Relaxed structures: Fm-3m Cu(100) on Fm-3m NaF(100)

8 cells of Cu(100) on 5 of NaF(100), with [010] along [01-3]; the film is strained by +0.7% and +0.7% in the plane and −0.9% along its normal. The learned potential PET-MAD placed the film on the substrate, for up to three pairs of terminations. DFT then relaxed up to 6 Å on each side of the interface, with the rest of the substrate held and the rest of the film rigid, and the same atoms of each slab alone.

The interface (Cu56F40Na40), relaxed in r2SCAN+rVV10:
136
Lattice="3.2144 6.4288 0 -6.4288 3.2144 0 0 0 43.2" pbc="T T F"
Na -1.607 1.605 7.116
F -6.427 3.213 7.079
F -3.212 3.213 7.079
F 0.002 3.213 7.079
Na -4.821 4.819 7.116
Na -1.607 4.819 7.116
Na 1.608 4.819 7.116
F -3.212 6.427 7.079
F 0.002 6.427 7.079
Na -1.607 8.033 7.116
F -1.6 1.611 9.396
Na -6.423 3.217 9.39
Na -3.209 3.217 9.39
Na 0.006 3.217 9.39
F -4.814 4.825 9.396
F -1.6 4.825 9.396
F 1.615 4.825 9.396
Na -3.209 6.432 9.39
Na 0.006 6.432 9.39
F -1.6 8.04 9.396
F 0 0 11.684
Na -1.607 1.607 11.684
F -3.214 3.214 11.684
F 0 3.214 11.684
Na -4.822 4.822 11.684
Na -1.607 4.822 11.684
Na 1.607 4.822 11.684
F -3.214 6.429 11.684
F 0 6.429 11.684
Na -1.607 8.036 11.684
Na 0 0 13.957
F -1.607 1.607 13.957
Na -3.214 3.214 13.957
Na 0 3.214 13.957
F -4.822 4.822 13.957
F -1.607 4.822 13.957
F 1.607 4.822 13.957
Na -3.214 6.429 13.957
Na 0 6.429 13.957
F -1.607 8.036 13.957
F 0 0 16.23
Na -1.607 1.607 16.23
F -3.214 3.214 16.23
F 0 3.214 16.23
Na -4.822 4.822 16.23
Na -1.607 4.822 16.23
Na 1.607 4.822 16.23
F -3.214 6.429 16.23
F 0 6.429 16.23
Na -1.607 8.036 16.23
F -1.607 1.608 18.505
Na -3.212 3.217 18.503
Na -0.001 3.219 18.511
F -4.824 4.822 18.501
F -1.609 4.824 18.514
F 1.608 4.821 18.514
Na -3.215 6.43 18.51
Na 0.001 6.425 18.512
Na 3.212 6.427 18.504
F -1.605 8.037 18.502
Na -1.608 1.609 20.779
F -3.209 3.218 20.776
F 0.002 3.226 20.792
Na -4.823 4.821 20.766
Na -1.61 4.821 20.811
Na 1.608 4.825 20.814
F -3.215 6.431 20.791
F -0.002 6.42 20.793
F 3.207 6.427 20.777
Na -1.607 8.039 20.77
F -1.612 1.609 23.039
F -4.802 4.835 23.005
F -1.63 8.026 23.016
Na 0.007 0.023 23.053
Na -3.223 3.199 23.053
Na 0.018 3.199 23.066
Na -3.213 6.428 23.067
Na -0.019 6.448 23.067
F -1.583 4.8 23.151
F 1.588 4.851 23.166
Cu -1.19 4.477 25.75
Cu 1.3 5.247 25.741
Cu -0.343 2.034 25.88
Cu -3.583 3.656 25.942
Cu -4.362 6.034 25.881
Cu -1.952 6.913 25.866
Cu 0.469 7.701 25.863
Cu -2.732 9.294 25.939
Cu 0.443 3.685 27.538
Cu -0.328 6.052 27.527
Cu -1.935 2.873 27.587
Cu -5.177 4.478 27.639
Cu -2.734 5.281 27.588
Cu 2.047 6.856 27.584
Cu -3.577 7.669 27.586
Cu -1.133 8.465 27.63
Cu -0.352 2.062 29.381
Cu -3.549 3.667 29.386
Cu -1.139 4.473 29.382
Cu 1.254 5.262 29.382
Cu -4.368 6.081 29.382
Cu -1.943 6.868 29.381
Cu 0.467 7.669 29.381
Cu -2.763 9.279 29.386
Cu -1.951 2.858 31.167
Cu 0.46 3.661 31.167
Cu -5.165 4.465 31.167
Cu -2.755 5.269 31.167
Cu -0.344 6.072 31.167
Cu 2.067 6.876 31.167
Cu -3.558 7.679 31.167
Cu -1.147 8.483 31.167
Cu -0.344 2.055 32.902
Cu -3.558 3.663 32.902
Cu -1.147 4.466 32.902
Cu 1.264 5.27 32.902
Cu -4.362 6.073 32.902
Cu -1.951 6.877 32.902
Cu 0.46 7.681 32.902
Cu -2.754 9.288 32.902
Cu -1.952 2.857 34.665
Cu 0.458 3.661 34.665
Cu -5.167 4.464 34.665
Cu -2.756 5.268 34.665
Cu -0.345 6.072 34.665
Cu 2.066 6.875 34.665
Cu -3.56 7.679 34.665
Cu -1.149 8.482 34.665
Cu -0.346 2.054 36.366
Cu -3.56 3.661 36.366
Cu -1.149 4.465 36.366
Cu 1.261 5.269 36.366
Cu -4.364 6.072 36.366
Cu -1.953 6.876 36.366
Cu 0.458 7.679 36.366
Cu -2.757 9.287 36.366

The strained slab of Fm-3m Cu(100) alone (Cu56), relaxed in r2SCAN+rVV10:
56
Lattice="3.2144 6.4288 0 -6.4288 3.2144 0 0 0 24" pbc="T T F"
Cu -0.341 2.056 6.708
Cu -3.556 3.664 6.708
Cu -1.144 4.467 6.708
Cu 1.265 5.272 6.708
Cu -4.36 6.075 6.708
Cu -1.949 6.878 6.708
Cu 0.462 7.682 6.708
Cu -2.752 9.289 6.708
Cu -1.949 2.86 8.434
Cu 0.462 3.664 8.435
Cu -5.163 4.468 8.435
Cu -2.752 5.271 8.435
Cu -0.342 6.075 8.435
Cu 2.069 6.878 8.436
Cu -3.556 7.682 8.435
Cu -1.145 8.486 8.435
Cu -0.342 2.057 10.227
Cu -3.556 3.664 10.227
Cu -1.145 4.467 10.227
Cu 1.266 5.271 10.227
Cu -4.36 6.074 10.227
Cu -1.949 6.878 10.227
Cu 0.462 7.682 10.227
Cu -2.752 9.289 10.227
Cu -1.949 2.86 12.002
Cu 0.462 3.664 12.002
Cu -5.163 4.467 12.002
Cu -2.752 5.271 12.002
Cu -0.341 6.074 12.002
Cu 2.069 6.878 12.002
Cu -3.556 7.682 12.002
Cu -1.145 8.485 12.002
Cu -0.341 2.058 13.737
Cu -3.555 3.665 13.737
Cu -1.145 4.468 13.737
Cu 1.266 5.272 13.737
Cu -4.359 6.075 13.737
Cu -1.948 6.879 13.737
Cu 0.462 7.683 13.737
Cu -2.752 9.29 13.737
Cu -1.95 2.86 15.5
Cu 0.461 3.663 15.5
Cu -5.164 4.467 15.5
Cu -2.753 5.27 15.5
Cu -0.343 6.074 15.5
Cu 2.068 6.877 15.5
Cu -3.557 7.681 15.5
Cu -1.146 8.485 15.5
Cu -0.343 2.056 17.2
Cu -3.558 3.663 17.2
Cu -1.147 4.467 17.2
Cu 1.264 5.271 17.2
Cu -4.361 6.074 17.2
Cu -1.951 6.878 17.2
Cu 0.46 7.681 17.2
Cu -2.754 9.289 17.2
